Relaxed structures from a DFT study of interstitial B in ScAl7N8 (Cm)

They can include metastable forms and reference structures, such as a clean host or a free molecule. Learned potentials proposed many of the starting structures, and made any amorphous part.

A periodic cell (Al28BN32Sc4, charge -1, atomic moments summing to 1 μB), relaxed in r2SCAN:
65
Lattice="-5.0116 6.3218 5.4805 5.0116 6.3218 -5.4805 -5.0257 6.3218 -5.484" pbc="T T T"
Al 0.017 11.058 -8.182
N -0.665 9.494 -7.443
Al -2.531 9.442 -7.312
N -0.559 12.616 -7.268
Al -2.532 15.794 -7.312
Al -2.48 12.619 -7.25
N -3.037 6.297 -5.463
Al -4.959 9.349 -5.499
Sc -0.063 9.343 -5.489
N -3.01 9.411 -5.455
N 2.005 9.411 -5.459
N -3.008 15.827 -5.455
Al -4.957 15.887 -5.5
N -3 12.618 -5.434
N 2.08 6.296 -5.337
Sc -5.102 12.618 -5.241
Al 0.134 6.296 -5.131
N -5.642 10.749 -4.616
N -5.642 14.487 -4.62
Al -2.483 7.822 -4.488
N -5.586 7.93 -4.459
Al 2.573 7.904 -4.465
Al -2.465 11.037 -4.548
N -0.586 11.099 -4.543
Al -2.465 14.199 -4.549
N -5.587 17.305 -4.458
N -0.617 7.783 -4.299
Al -4.991 10.866 -2.882
N -5.752 12.623 -2.895
Al -4.989 14.369 -2.886
N -3.098 10.987 -2.753
Al -0.029 11.059 -2.767
N -3.098 14.247 -2.752
N -3.091 4.718 -2.666
N 1.923 4.727 -2.661
Al -4.994 7.854 -2.702
N -3.091 7.873 -2.666
N 1.922 7.865 -2.662
Al 0.015 4.723 -2.58
Al 0.015 7.869 -2.581
N -5.678 9.415 -1.964
N -0.719 12.619 -1.991
Al -7.544 12.618 -1.867
Al -2.46 3.127 -1.792
N -0.552 3.078 -1.805
Al -2.486 6.295 -1.771
N -0.606 6.296 -1.768
Al -2.46 9.464 -1.793
N -0.553 9.514 -1.806
Al -2.644 12.616 -1.807
B -5.401 12.606 -1.52
Al -4.977 6.298 0.035
N -3.007 9.504 0.021
Sc -5.075 9.574 -0.012
Sc -0.09 12.617 -0.037
N -3.025 6.296 0.068
N -5.598 7.818 0.938
Al -2.48 4.661 0.957
Al -2.48 7.932 0.956
Al -2.439 11.009 1.015
Al -7.494 11.095 0.993
N -5.628 11.132 1.183
Al -5.038 7.855 2.713
N -3.14 4.704 2.76
N -3.138 7.888 2.76

A periodic cell (Al56BN64Sc8, charge -1, atomic moments summing to 0.9 μB), relaxed in r2SCAN:
129
Lattice="-10.0372 -6.3218 -0.0035 10.0372 -6.3218 0.0035 0.0141 -6.3218 10.9645" pbc="T T T"
N -2.985 -9.512 0.002
N 2.013 -9.509 0.02
Sc 4.997 -9.475 0.021
Sc -10.009 -6.323 0.014
N -7.94 -6.322 0.018
N -2.995 -6.322 0.048
N 2.012 -6.322 0.026
Al 5.038 -6.322 0.041
N 6.979 -6.322 0.028
Sc 4.997 -3.169 0.021
N -2.986 -3.132 0.003
N 2.012 -3.135 0.021
Al -4.952 -6.322 0.057
Sc -0.091 -6.322 0.157
N -0.594 -8.173 0.86
Al 2.538 -7.887 0.946
Al 2.537 -4.757 0.947
N -0.594 -4.471 0.861
Al -2.48 -11.063 0.956
Al 2.572 -11.084 0.966
N -0.592 -11.014 0.995
Al -2.452 -7.956 0.958
Al -7.465 -7.882 0.963
Al 7.557 -7.903 0.96
N -5.592 -7.805 1.004
N 4.416 -7.801 1.002
N -5.592 -4.838 1.004
N 4.416 -4.842 1.002
Al -2.452 -4.688 0.958
N -0.592 -1.63 0.996
Al 0.037 -8.069 2.6
N -0.742 -6.321 2.576
Al 0.037 -4.578 2.6
N 1.933 -7.949 2.744
N 1.931 -4.697 2.746
Al 0.022 -14.213 2.755
N -3.111 -11.094 2.768
Al 0.022 -11.078 2.753
N 1.936 -11.055 2.771
N -8.102 -7.912 2.769
Al -5.001 -7.896 2.764
N -3.119 -7.927 2.759
Al 5.012 -7.868 2.769
N 6.927 -7.874 2.772
Al 5.012 -4.776 2.77
Al -5.001 -4.748 2.764
N -3.118 -4.719 2.759
N -0.657 -9.533 3.517
N -0.656 -3.115 3.519
Al -2.53 -9.497 3.644
Al 7.507 -9.471 3.649
N -5.651 -6.322 3.551
Al -2.502 -6.323 3.604
N 4.321 -6.322 3.571
Al -2.455 -12.644 3.678
N -0.534 -12.645 3.684
Al 2.506 -12.644 3.659
Al -7.463 -9.484 3.677
N -5.552 -9.488 3.687
Al 2.574 -9.483 3.68
N 4.486 -9.478 3.69
Al 2.388 -6.323 3.699
B -0.357 -6.33 3.936
N -2.962 -12.643 5.504
Al 0.036 -12.643 5.53
N 1.992 -12.643 5.514
Sc 4.987 -12.643 5.5
N -7.977 -9.496 5.502
Al -4.962 -9.47 5.529
N -3.008 -9.472 5.512
N 2.059 -9.468 5.505
Al 5.075 -9.495 5.532
N 7.029 -9.493 5.516
Sc -0.024 -9.405 5.461
N -2.997 -6.321 5.488
Sc 4.976 -6.321 5.499
Sc -0.022 -3.236 5.463
N 2.121 -6.322 5.638
Al 0.172 -6.322 5.792
Al -2.445 -14.213 6.44
Al 2.539 -14.245 6.445
Al -2.444 -11.073 6.44
Al 7.584 -11.103 6.447
Al 2.538 -11.04 6.445
Al -2.454 -7.861 6.443
N -0.556 -14.154 6.475
N -0.555 -11.132 6.474
Al -7.427 -11.023 6.483
N 4.424 -10.965 6.492
N -5.551 -10.946 6.504
N -5.612 -7.999 6.488
N 4.486 -8.018 6.507
Al 2.61 -7.942 6.486
N -0.582 -7.819 6.597
N -0.581 -4.823 6.595
Al 5.049 -11.053 8.248
Al -4.988 -7.911 8.245
Al -4.94 -14.247 8.256
N -3.039 -14.239 8.262
Al 0.035 -14.209 8.259
N 1.946 -14.217 8.259
Al -9.98 -11.076 8.294
N -8.066 -11.078 8.28
Al 0.035 -11.078 8.258
N 1.946 -11.069 8.259
N 6.953 -11.06 8.256
Al -4.94 -11.04 8.256
N -3.038 -11.047 8.262
N -3.085 -7.905 8.252
Al 0.057 -7.889 8.298
N 1.971 -7.887 8.285
N -5.622 -9.482 9.039
N 4.415 -9.483 9.043
N -0.514 -15.825 9.141
Al 2.539 -15.802 9.14
N -0.584 -12.643 9.086
Al 7.537 -12.643 9.146
N -0.514 -9.462 9.142
Al 2.539 -9.484 9.141
N -0.613 -6.321 9.076
Al -2.428 -15.822 9.156
Al -7.409 -12.643 9.167
N -5.493 -12.643 9.166
Al -2.463 -12.643 9.153
Al 2.548 -12.643 9.172
N 4.475 -12.643 9.166
Al -2.428 -9.464 9.156
Al 0.077 -15.895 10.936
Al 0.077 -9.393 10.937

A periodic cell (Al28BN32Sc4, charge -3), relaxed in r2SCAN:
65
Lattice="-5.0116 6.3218 5.4805 5.0116 6.3218 -5.4805 -5.0257 6.3218 -5.484" pbc="T T T"
Al 0.048 10.992 -8.225
Al -2.426 12.629 -7.712
N -0.612 9.422 -7.411
N -0.498 12.629 -7.375
Al -2.501 9.407 -7.31
Sc -4.893 12.631 -5.572
N -2.842 12.629 -5.616
B 2.037 6.31 -5.456
Sc 0.051 9.359 -5.482
Al -4.945 9.547 -5.517
N -3.026 9.476 -5.503
N 2.111 9.581 -5.491
Al -0.001 12.629 -5.52
Al -4.942 15.708 -5.518
N -3.022 15.782 -5.503
Al -0.035 6.309 -5.443
Sc 4.6 6.307 -5.43
Al -2.61 7.858 -4.554
Al -2.418 11.06 -4.636
N -0.541 11.098 -4.567
Al -2.419 14.195 -4.635
N -0.747 7.79 -4.477
Al 2.641 8.078 -4.462
N -5.471 8.186 -4.486
N -5.58 11.042 -4.543
N -5.581 14.217 -4.542
N -5.47 17.069 -4.487
N 2.909 6.307 -4.145
Al -0.032 4.712 -2.767
Al -0.032 7.902 -2.768
N -3.074 11.036 -2.842
Al -4.981 11.072 -2.769
Al 0.06 11.063 -2.788
Al -4.979 14.186 -2.768
N -3.073 14.222 -2.84
N 1.831 4.55 -2.679
N -3.08 4.701 -2.7
Al -4.963 7.944 -2.744
N -3.079 7.914 -2.698
N 1.832 8.065 -2.679
N -0.549 12.628 -2.08
N -0.637 6.308 -1.966
N -0.552 3.116 -1.852
N -5.625 9.514 -1.932
N -0.553 9.498 -1.851
Al -2.431 12.628 -1.938
Al -2.444 3.106 -1.838
Al -2.52 6.307 -1.848
Al -7.514 9.532 -1.831
Al -2.446 9.51 -1.837
Al -7.537 12.629 -1.795
N -5.614 12.629 -1.849
N -3.06 6.309 -0.011
N -2.902 9.36 -0.008
Sc -4.963 9.574 -0.002
N -8.135 12.629 -0.008
Al -2.438 4.783 0.916
N -5.553 7.836 0.915
Al -2.438 7.834 0.917
Al -7.619 11.079 0.927
Al -2.369 10.86 1.021
N -5.755 11.146 1.001
N -3.05 4.763 2.724
Al -4.95 7.871 2.694
N -3.049 7.855 2.726

A periodic cell (Al56BN64Sc8, charge -3), relaxed in r2SCAN:
129
Lattice="-10.0372 -6.3218 -0.0035 10.0372 -6.3218 0.0035 0.0141 -6.3218 10.9645" pbc="T T T"
Sc -5.013 -9.424 0.017
N 1.948 -6.322 0.004
Al 4.995 -6.322 0.023
Sc -5.012 -3.22 0.017
N -2.951 -3.04 -0.002
Al -5.011 -6.321 0.072
B -2.956 -6.321 0.065
Sc -0.414 -6.321 0.085
Al -2.488 -11.108 0.947
Al 2.459 -7.882 0.91
Al 2.459 -4.762 0.91
Al 2.5 -11.082 0.955
N -0.6 -11.039 0.991
N -0.465 -8.209 0.994
Al -2.396 -8.091 1.036
Al -7.537 -7.883 0.952
Al 7.549 -7.857 0.951
N -5.711 -7.816 1.039
N 4.381 -7.828 0.967
N -5.711 -4.828 1.04
N 4.381 -4.816 0.967
Al -2.396 -4.552 1.036
N -0.465 -4.434 0.995
N -0.6 -1.605 0.991
N -2.092 -6.322 1.383
Al 0.027 -7.952 2.728
Al 4.998 -7.883 2.731
Al 4.998 -4.761 2.73
Al 0.027 -4.691 2.729
N -3.117 -11.116 2.759
Al -0.006 -11.056 2.751
N 1.89 -11.051 2.776
Al 4.995 -11.045 2.767
N -3.201 -8.077 2.833
N -8.147 -7.915 2.772
Al -5.042 -7.92 2.763
N 1.929 -7.927 2.763
Al 10.031 -7.909 2.755
N 6.921 -7.849 2.763
N 1.929 -4.717 2.764
N -3.201 -4.566 2.832
Al -2.443 -6.321 3.274
N -5.679 -6.322 3.549
N 4.357 -6.322 3.541
Al 2.486 -12.644 3.647
N -0.662 -9.51 3.566
N -0.503 -6.322 3.62
Al 2.472 -6.322 3.628
N -0.661 -3.133 3.567
Al -2.467 -12.643 3.667
N -0.553 -12.643 3.678
Al -7.491 -9.489 3.658
N -5.603 -9.517 3.686
Al -2.551 -9.544 3.685
Al 2.546 -9.477 3.662
N 4.434 -9.448 3.69
Al 7.487 -9.421 3.688
Sc -4.973 -6.322 5.449
N -2.932 -6.322 5.399
N -2.965 -12.643 5.485
Al 0.02 -12.644 5.517
N 1.968 -12.644 5.504
N -7.982 -9.483 5.488
Al -5.004 -9.495 5.513
N -3.057 -9.511 5.52
Sc -0.012 -9.482 5.476
N 2.056 -9.483 5.491
Al 5.034 -9.47 5.517
N 6.981 -9.455 5.524
Sc 10.025 -9.483 5.48
Al -0.023 -6.322 5.46
N 1.96 -6.322 5.489
Sc 4.997 -6.322 5.474
Al -2.467 -14.208 6.429
Al 2.561 -14.236 6.424
Al -7.5 -11.059 6.419
Al -2.466 -11.078 6.43
Al 2.561 -11.051 6.424
Al 7.549 -11.093 6.384
Al -2.488 -7.873 6.38
Al 2.538 -7.907 6.422
N -0.601 -7.807 6.441
N -0.601 -4.837 6.441
N -0.583 -14.139 6.457
N -0.583 -11.148 6.457
N -5.62 -10.981 6.477
N 4.44 -10.975 6.461
N -5.597 -7.99 6.457
N 4.417 -7.984 6.48
Al -4.972 -14.22 8.241
N -3.076 -14.244 8.197
Al 0.06 -14.213 8.223
N 1.964 -14.233 8.226
N -8.118 -11.084 8.22
Al -4.972 -11.066 8.241
Al 0.059 -11.075 8.223
N 1.964 -11.054 8.226
N 6.947 -11.051 8.214
N -3.076 -11.043 8.197
Al 5.04 -11.044 8.233
Al -4.998 -7.921 8.23
N -3.09 -7.915 8.21
Al 0.009 -7.878 8.195
N 1.919 -7.882 8.224
Al 0.01 -4.766 8.195
N -0.529 -12.644 8.935
N -5.627 -9.495 9.028
N 4.41 -9.47 9.032
N -0.655 -6.322 8.985
Al -2.447 -15.793 9.147
N -0.525 -15.827 9.109
Al 2.53 -15.823 9.113
Al -7.47 -12.644 9.13
N -5.586 -12.643 9.13
Al -2.418 -12.643 9.085
N 4.46 -12.643 9.14
Al 7.499 -12.644 9.104
Al -2.447 -9.494 9.147
N -0.525 -9.46 9.11
Al 2.529 -9.464 9.114
Al 2.506 -12.643 9.176
Al 0.074 -15.893 10.943
N 2 -15.848 10.943
Al 0.074 -9.394 10.944
N 2 -9.44 10.944
Sc -0.011 -6.322 10.917
N -2.938 -15.925 10.962
N -7.997 -12.644 10.95
N 6.971 -12.643 10.96

A periodic cell (Al28BN32Sc4, charge -3), relaxed in r2SCAN:
65
Lattice="-5.0116 6.3218 5.4805 5.0116 6.3218 -5.4805 -5.0257 6.3218 -5.484" pbc="T T T"
Al -0.001 11.123 -8.223
N -0.694 9.6 -7.498
Al -2.55 9.485 -7.383
Al -2.49 12.692 -7.32
N -0.579 12.682 -7.335
Al -2.582 15.862 -7.337
Sc -0.056 9.351 -5.576
Al -4.973 9.485 -5.502
N -3.031 9.467 -5.543
N 2.017 9.508 -5.485
N -2.947 12.687 -5.498
Al -5.012 15.892 -5.482
N -3.065 15.878 -5.473
N -3.156 6.352 -5.448
Al 0.088 6.372 -5.26
N 2.17 6.459 -5.267
Sc -5.03 12.688 -5.285
Al -2.403 11.069 -4.677
N -5.672 10.91 -4.576
N -0.537 11.142 -4.641
Al -2.428 14.28 -4.574
N -5.669 14.46 -4.552
Al -2.533 7.876 -4.537
Al 2.599 8.038 -4.46
N -5.563 8.059 -4.494
N -5.606 17.347 -4.495
N -0.665 7.841 -4.34
N -2.978 10.917 -2.969
Al -4.956 10.933 -2.832
Al -0.089 11.109 -2.813
N -3.046 14.317 -2.784
Al -4.974 14.366 -2.803
N -3.121 4.774 -2.669
N 1.89 4.79 -2.712
Al -5.002 7.916 -2.741
N -3.104 7.905 -2.695
N 1.881 7.936 -2.691
Al -0.017 4.792 -2.639
Al -0.009 7.921 -2.635
N -5.761 9.412 -2.037
N -0.786 12.658 -2.048
Al -2.454 9.506 -1.863
Al -2.457 3.179 -1.822
N -0.553 3.162 -1.818
Al -2.494 6.348 -1.798
N -0.61 6.36 -1.783
N -0.553 9.536 -1.814
Al -2.84 12.554 -1.821
Al -7.555 12.655 -1.821
B -5.513 12.709 -1.821
N -4.51 11.647 -1.206
Sc -5.041 9.818 -0.149
Sc -0.22 12.699 -0.086
Al -4.994 6.389 -0.02
N -3.052 6.371 0.022
N -2.958 9.56 -0.023
Al -2.526 4.757 0.944
N -5.571 7.927 0.872
Al -2.519 7.987 0.924
Al -2.458 11.102 0.968
Al -7.57 11.157 0.977
N -5.733 11.251 1.176
N -3.207 4.762 2.722
Al -5.081 7.904 2.67
N -3.17 7.927 2.714

A periodic cell (Al56BN64Sc8, charge -3), relaxed in r2SCAN:
129
Lattice="-10.0372 -6.3218 -0.0035 10.0372 -6.3218 0.0035 0.0141 -6.3218 10.9645" pbc="T T T"
N -2.983 -9.465 0.005
Al 0.05 -9.445 0.022
N 1.978 -9.447 0.002
N -8.028 -6.304 -0.003
Al -5.012 -6.281 0.012
N -3.044 -6.305 -0.001
Al 0.039 -3.168 0.017
N 1.995 -3.171 0.009
N 1.936 -6.319 0.057
Al 5.134 -6.308 0.212
N 7.242 -6.233 0.228
Al 2.579 -11.045 0.908
Al -7.49 -7.875 0.916
Al -2.506 -7.902 0.928
N -5.574 -4.75 0.928
Al 2.542 -4.78 0.95
Al -2.501 -4.69 0.919
Al -2.399 -10.963 1.007
N -0.522 -10.89 1.017
N -0.621 -7.984 0.993
Al 2.518 -7.857 0.972
Al 7.616 -7.909 0.974
N -5.596 -7.815 0.954
N -0.61 -4.629 0.994
N -0.533 -1.695 1.003
N 4.408 -4.814 1.108
N 4.344 -7.766 1.152
Al 0.078 -11.026 2.748
Al -9.973 -7.917 2.745
Al -5 -7.873 2.73
N -3.085 -7.881 2.744
Al 0.012 -7.904 2.744
Al -5 -4.73 2.705
N -3.084 -4.734 2.738
Al 0.022 -4.715 2.737
Al -4.976 -11.061 2.796
N -3.068 -11.053 2.791
N 1.979 -11.04 2.756
N -8.07 -7.907 2.755
N 1.903 -7.911 2.79
Al 5.049 -7.882 2.801
N 6.967 -7.891 2.786
N 1.923 -4.722 2.768
N -0.619 -9.473 3.541
N -0.619 -3.151 3.548
Al -2.421 -12.635 3.649
Al 2.548 -12.635 3.649
Al -2.498 -9.473 3.628
Al 7.532 -9.48 3.647
N -5.61 -6.301 3.561
Al -2.463 -6.301 3.632
N -0.542 -6.305 3.644
Al 2.513 -6.315 3.643
N 4.397 -6.304 3.593
N -0.498 -12.632 3.653
Al -7.453 -9.483 3.654
N -5.546 -9.47 3.65
Al 2.593 -9.469 3.659
N 4.5 -9.472 3.672
N -3.019 -9.518 5.438
N -2.943 -6.325 5.446
Sc -4.996 -12.651 5.485
N -2.93 -12.653 5.47
Al 0.047 -12.653 5.511
N 2 -12.648 5.501
N -7.984 -9.497 5.467
Al -4.971 -9.518 5.463
Sc 0.026 -9.509 5.465
N 2.076 -9.485 5.476
Al 5.057 -9.461 5.491
N 7.013 -9.488 5.494
Sc 10.033 -9.49 5.49
Al 0.054 -6.317 5.478
N 1.989 -6.319 5.487
Sc 5.014 -12.649 5.575
Al -2.398 -7.917 6.312
Al 2.563 -14.26 6.445
Al -2.472 -14.22 6.42
Al -7.496 -11.056 6.426
Al -2.463 -11.082 6.413
Al 7.58 -11.098 6.436
N -5.608 -10.997 6.432
Al 2.573 -11.048 6.444
N 4.431 -10.897 6.418
N -5.613 -8.083 6.382
Al 2.537 -7.915 6.428
N -0.52 -7.82 6.395
N -0.579 -4.849 6.443
N -0.603 -14.135 6.452
N -0.587 -11.17 6.461
N 4.426 -7.98 6.454
N -2.926 -8.086 8.018
Al -4.91 -8.064 8.133
N 1.848 -14.258 8.204
Al -5.002 -14.216 8.213
N -3.088 -14.247 8.228
Al -0.009 -14.23 8.219
N -8.165 -11.112 8.219
Al -5.01 -11.09 8.206
N -3.094 -11.091 8.214
Al 0.033 -11.103 8.219
N 1.91 -11.085 8.225
Al 5.087 -10.981 8.191
N 7.016 -11.034 8.221
Al -0.029 -7.891 8.211
N 1.898 -7.893 8.226
Al -0.047 -4.809 8.236
N -5.737 -9.594 8.913
N -0.653 -12.659 9
N 4.359 -9.404 8.973
N -0.717 -6.368 9.017
Al -2.444 -15.83 9.145
Al 2.469 -15.824 9.085
Al -7.502 -12.653 9.137
N -5.569 -12.654 9.129
Al -2.525 -12.657 9.105
Al -2.416 -9.509 9.096
N -0.501 -9.519 9.137
Al 2.496 -9.495 9.098
N -0.54 -15.816 9.155
Al 7.247 -12.794 9.189
Al 2.554 -12.693 9.16
B 4.566 -12.643 9.153
N 5.587 -13.693 9.773
Sc 5.042 -15.522 10.804
Sc 4.98 -9.572 10.903
N -2.901 -9.455 10.941
Sc -0.07 -12.629 10.957
Sc 9.904 -12.616 10.955

A periodic cell (Al28BN32Sc4, charge -3), relaxed in r2SCAN:
65
Lattice="-5.0116 6.3218 5.4805 5.0116 6.3218 -5.4805 -5.0257 6.3218 -5.484" pbc="T T T"
Al 0.043 11.022 -8.029
Al -2.427 12.631 -7.257
N -0.518 12.678 -7.27
Al -2.45 9.455 -7.22
N -0.577 9.453 -7.208
Al -2.866 15.78 -7.238
Al -4.943 9.447 -5.435
N -2.999 9.45 -5.393
N 2.082 9.45 -5.409
N -2.97 12.659 -5.433
N -2.912 15.777 -5.25
Sc -0.03 9.454 -5.167
Al -4.914 15.772 -5.186
N -0.574 7.554 -4.605
N -5.546 7.903 -4.555
N -5.546 10.992 -4.556
N -0.571 11.354 -4.608
Al -2.426 7.828 -4.479
Al 2.611 7.852 -4.533
Al -2.423 11.071 -4.479
Al -2.412 14.173 -4.439
N -5.613 14.295 -4.252
N -5.614 17.249 -4.244
N -0.739 9.454 -3.032
Al 0.048 7.757 -2.814
N 1.969 7.779 -2.774
Al -5.02 7.913 -2.759
Al -5.022 10.993 -2.759
Al 0.051 11.163 -2.819
Al 0.063 4.689 -2.694
N -3.11 7.873 -2.683
N -3.113 11.037 -2.686
N -3.062 4.705 -2.625
N 1.963 4.705 -2.629
Al -4.972 14.207 -2.551
N -3.067 14.207 -2.629
N -0.633 6.228 -1.969
N -5.774 9.453 -2.001
N -0.639 12.692 -1.979
N -0.515 3.134 -1.778
Al -2.485 6.321 -1.812
Al -2.333 9.458 -1.801
Al -7.438 12.603 -1.78
N -5.53 12.552 -1.789
Al -2.488 12.59 -1.816
Al -2.434 3.132 -1.743
B -0.241 9.479 -1.563
Sc -5.1 9.456 -0.067
Al -4.903 6.416 -0.001
N -2.957 6.355 0.039
Sc -0.015 6.471 -0.028
Sc -0.02 12.415 -0.043
Al -4.906 12.492 0.001
N -2.958 12.549 0.037
N -7.987 12.567 0.041
N -3.035 9.453 0.08
Al -2.4 4.728 0.945
N -5.544 7.834 1.029
Al -2.445 7.941 1.021
Al -2.444 10.963 1.024
Al -7.429 11.059 1.043
N -5.547 11.075 1.034
N -3.037 4.813 2.7
Al -4.947 7.903 2.783
N -3.048 7.886 2.848

A periodic cell (Al56BN64Sc8, charge -3), relaxed in r2SCAN:
129
Lattice="-10.0372 -6.3218 -0.0035 10.0372 -6.3218 0.0035 0.0141 -6.3218 10.9645" pbc="T T T"
N -2.978 -9.485 0.011
Al 0.025 -9.486 0.028
N 1.985 -9.484 0.016
Sc 4.983 -9.484 0.006
N -7.982 -6.342 -0.002
Al -4.969 -6.311 0.033
N -3.019 -6.314 0.026
N 2.055 -6.305 0.003
Al 5.069 -6.335 0.036
N 7.019 -6.334 0.028
N -3.034 -3.164 0.051
Al 0.081 -3.166 0.215
N 2.107 -3.163 0.196
Al -2.438 -11.057 0.938
Al 2.526 -11.094 0.94
Al -2.44 -7.913 0.939
Al 2.526 -7.875 0.941
N -0.549 -11.017 0.959
N -0.55 -7.956 0.961
Al -7.442 -7.871 0.988
Al 7.573 -7.949 0.967
N -5.558 -7.782 1.013
N 4.414 -7.803 1.001
N 4.48 -4.863 1.016
N -5.624 -4.843 0.997
Al 2.596 -4.775 0.991
Al -2.467 -4.7 0.965
N -0.608 -4.653 1.128
N -0.607 -1.677 1.129
Al -4.933 -11.086 2.756
N -3.031 -11.08 2.769
Al 0.032 -11.054 2.752
N 1.947 -11.063 2.76
Al -9.978 -7.924 2.797
N -8.064 -7.917 2.795
Al -4.933 -7.882 2.756
N -3.031 -7.889 2.77
Al 0.032 -7.916 2.753
N 1.947 -7.905 2.76
Al 5.047 -7.894 2.753
N 6.946 -7.895 2.784
Al -4.991 -4.753 2.75
N -3.092 -4.753 2.781
Al 0.058 -4.723 2.801
N 1.973 -4.728 2.798
N -5.615 -6.326 3.547
N 4.423 -6.32 3.549
N -0.508 -12.671 3.643
Al 2.545 -12.647 3.643
N -0.575 -9.485 3.583
N -0.509 -6.298 3.642
Al 2.546 -6.321 3.643
N -0.614 -3.163 3.592
Al -2.42 -12.659 3.677
Al -7.401 -9.484 3.67
N -5.485 -9.484 3.674
Al -2.445 -9.484 3.668
Al 2.539 -9.484 3.673
N 4.469 -9.484 3.664
Al 7.537 -9.484 3.66
Al -2.42 -6.31 3.678
Al 0.092 -12.75 5.435
Al 0.093 -6.216 5.435
N -2.961 -12.66 5.489
N 2.042 -12.687 5.477
Sc -5.009 -12.643 5.492
Sc 5.028 -12.645 5.496
Sc -9.974 -9.482 5.479
N -7.904 -9.483 5.488
Al -4.915 -9.484 5.535
N -2.969 -9.484 5.523
N 2.041 -9.483 5.488
Al 5.05 -9.484 5.505
N 6.988 -9.484 5.501
N -2.961 -6.307 5.49
N 2.043 -6.279 5.476
Sc -0.071 -9.483 5.68
N -0.553 -11.372 6.32
N -0.553 -7.594 6.319
Al -2.469 -14.222 6.432
Al 2.6 -14.247 6.441
Al 2.553 -11.056 6.408
Al 7.569 -11.067 6.436
Al -7.437 -11.041 6.437
Al 2.555 -7.909 6.406
N -0.58 -14.192 6.454
Al -2.389 -11.096 6.474
N -5.565 -10.962 6.484
N 4.438 -10.967 6.456
N -5.566 -8.004 6.484
N 4.44 -7.999 6.454
Al -2.389 -7.872 6.474
N -0.579 -4.773 6.452
N -0.747 -9.483 7.868
Al 0.04 -11.185 8.112
Al 0.042 -7.775 8.11
Al 0.032 -17.364 8.213
N -3.121 -14.257 8.238
Al 0.031 -14.242 8.214
N 1.946 -14.226 8.236
N 1.966 -11.155 8.171
N -8.091 -11.06 8.232
Al -4.959 -11.044 8.247
Al 4.987 -11.015 8.243
N 6.916 -11.031 8.242
Al 4.987 -7.95 8.243
Al -4.96 -7.921 8.247
N 1.969 -7.808 8.169
N -3.088 -11.078 8.261
N -3.089 -7.888 8.26
N -0.661 -12.723 8.963
N -5.647 -9.482 9.02
N 4.28 -9.482 9.041
N -0.662 -6.237 8.959
Al -2.458 -15.805 9.146
N -0.532 -15.803 9.147
Al 2.52 -15.804 9.125
Al -2.521 -12.658 9.115
Al -7.449 -12.645 9.132
Al 2.586 -12.641 9.136
Al 7.517 -12.63 9.118
Al -2.313 -9.481 9.133
N -5.537 -12.639 9.157
N 4.499 -12.647 9.16
Al 2.131 -9.481 9.199
B -0.241 -9.472 9.329
Sc -0.021 -12.5 10.887
Sc 4.942 -9.484 10.949
Sc -0.021 -6.478 10.881

A periodic cell (Al28BN32Sc4, charge -2, atomic moments summing to 0.5 μB), relaxed in r2SCAN:
65
Lattice="-5.0116 6.3218 5.4805 5.0116 6.3218 -5.4805 -5.0257 6.3218 -5.484" pbc="T T T"
Al 0.035 11.051 -8.113
Al -2.722 15.864 -7.355
Al -2.455 9.494 -7.255
Al -2.433 12.644 -7.274
N -0.524 12.681 -7.288
N -0.571 9.515 -7.222
N -2.961 6.314 -5.46
Al -4.964 9.514 -5.453
N -2.987 12.693 -5.474
Al 0.06 6.274 -5.421
N 2.017 6.311 -5.441
N -3.012 9.498 -5.419
N 2.082 9.51 -5.433
N -2.995 15.813 -5.394
Sc -0.001 9.503 -5.25
Al -4.922 15.732 -5.215
N -5.565 11.036 -4.562
N -0.603 7.719 -4.469
Al -2.481 7.883 -4.502
Al 2.595 7.916 -4.538
N -5.569 7.979 -4.542
Al -2.502 11.136 -4.507
N -0.608 11.29 -4.521
Al -2.449 14.215 -4.498
N -5.607 17.265 -4.376
N -5.616 14.319 -4.176
N 1.977 7.83 -2.752
Al -5.03 7.948 -2.759
Al -5.068 11.095 -2.768
Al 0.118 11.249 -2.797
Al 0.079 4.628 -2.748
N -3.086 4.735 -2.694
N 1.98 4.728 -2.686
Al 0.086 7.653 -2.74
N -3.128 7.932 -2.722
N -3.189 11.126 -2.734
N -3.046 14.261 -2.664
Al -4.938 14.252 -2.533
N -0.633 6.084 -2.024
N -5.761 9.509 -2.011
Al -2.466 6.361 -1.854
B -0.424 9.63 -1.898
N -0.624 12.729 -1.946
N -0.52 3.129 -1.797
Al -2.427 3.185 -1.782
Al -2.471 9.542 -1.838
Al -2.495 12.638 -1.834
Al -7.421 12.709 -1.8
N -5.53 12.648 -1.728
N -0.574 8.39 -1.15
Sc -0.079 6.533 -0.078
Sc -5.065 9.476 -0.091
Al -4.942 6.387 0.008
N -2.99 6.385 0.003
N -2.995 9.515 0.026
Sc -0.007 12.555 -0.015
Al -2.393 4.797 0.913
N -5.573 7.846 0.999
Al -2.422 7.976 0.976
Al -2.449 11.031 0.977
Al -7.452 11.082 0.982
N -5.568 11.097 0.979
N -2.969 4.915 2.69
Al -4.962 7.927 2.76
N -3.066 7.946 2.806
